Relaxed crystal structures

Hf4ZrN5 (I4/m), relaxed in r2SCAN:
{"group": "I4/m", "cell": {"a": 7.18, "c": 4.533}, "sites": [["Hf", "8h", 0.1993, 0.397, 0], ["Zr", "2a", 0, 0, 0], ["N", "2b", 0, 0, 0.5], ["N", "8h", 0.1018, 0.694, 0]]}

ScTaN2 (R-3m), relaxed in r2SCAN:
{"group": "R-3m", "cell": {"a": 3.113, "c": 15.47}, "sites": [["Sc", "3a", 0, 0, 0], ["Ta", "3b", 0, 0, 0.5], ["N", "6c", 0, 0, 0.2481]]}

Hf3ZrN4 (R-3m), relaxed in r2SCAN:
{"group": "R-3m", "cell": {"a": 3.209, "c": 31.501}, "sites": [["Zr", "3a", 0, 0, 0], ["Hf", "3b", 0, 0, 0.5], ["Hf", "6c", 0, 0, 0.2499], ["N", "6c", 0, 0, 0.1253], ["N", "6c", 0, 0, 0.377]]}
